Relaxed surfaces of Cd5F12H2 (C2/m)

Miller indices refer to the conventional cell with roughly a = 6.6 Å, b = 3.8 Å, c = 19.1 Å, beta = 94.5°. A slab's termination, or an adsorbate's site, needn't be the most stable one. Unless it was free, the lattice is the bulk crystal's, which may come from another functional.

A (001) slab (5 Cd, 12 F and 2 H atoms), relaxed in r2SCAN+D3(BJ):
19
Lattice="3.7531 0 0 1.8766 3.3054 0 0 0 31.6388" pbc="T T F"
F 1.877 3.113 7.174
H 3.753 0.714 7.475
F 3.753 1.605 8.793
Cd 1.877 2.643 9.578
F 1.877 0.458 10.362
F 1.877 2.64 11.915
Cd 1.877 0.437 12.7
F 3.753 1.539 13.483
F 1.877 0.415 15.036
Cd 3.753 1.518 15.819
F 1.877 2.62 16.603
F 3.753 1.496 18.156
Cd 1.877 2.598 18.939
F 1.877 0.395 19.724
F 1.877 2.577 21.277
Cd 1.877 0.392 22.061
F 3.753 1.43 22.846
H 3.753 2.321 24.164
F 3.753 3.227 24.465

A (001) slab (10 Cd, 24 F and 4 H atoms), relaxed in r2SCAN+D3(BJ) with the first 22 atoms held:
38
Lattice="3.7531 0 0 1.8766 3.3054 0 0 0 50.805" pbc="T T F"
F 1.877 0.414 15.036
Cd 3.753 1.518 15.819
F 1.877 2.621 16.603
F 3.753 1.499 18.155
Cd 1.877 2.602 18.938
F 1.877 0.4 19.722
F 1.877 2.583 21.275
Cd 1.877 0.399 22.059
F 3.753 1.435 22.846
H 3.753 2.322 24.159
F 3.753 3.235 24.449
F 3.753 1.318 26.356
H 3.753 2.231 26.646
F 3.753 3.117 27.959
Cd 3.753 0.848 28.746
F 1.877 1.969 29.53
F 3.753 0.848 31.083
Cd 1.877 1.95 31.867
F 3.753 3.054 32.65
F 1.877 1.932 34.202
Cd 3.753 3.035 34.986
F 3.753 0.833 35.769
F 1.877 3.113 7.174
H 3.753 0.714 7.475
F 3.753 1.605 8.793
Cd 1.877 2.643 9.578
F 1.877 0.458 10.362
F 1.877 2.64 11.915
Cd 1.877 0.437 12.7
F 3.753 1.539 13.483
F 3.753 3.013 37.322
Cd 3.753 0.81 38.105
F 1.877 1.913 38.89
F 3.753 0.79 40.443
Cd 1.877 1.91 41.227
F 3.753 2.947 42.012
H 1.877 0.533 43.33
F 1.877 1.44 43.631
